Relaxed crystal structures

Ag2MgSnSe4 (I-42m), relaxed in r2SCAN:
{"group": "I-42m", "cell": {"a": 5.939, "c": 12.434}, "sites": [["Ag", "4d", 0, 0.5, 0.25], ["Mg", "2a", 0, 0, 0], ["Sn", "2b", 0, 0, 0.5], ["Se", "8i", 0.247, 0.247, 0.3793]]}

CuCd2GaSe4 (I-42m), relaxed in r2SCAN:
{"group": "I-42m", "cell": {"a": 5.836, "c": 11.823}, "sites": [["Cu", "2a", 0, 0, 0], ["Cd", "4d", 0, 0.5, 0.25], ["Ga", "2b", 0, 0, 0.5], ["Se", "8i", 0.2494, 0.2494, 0.3895]]}
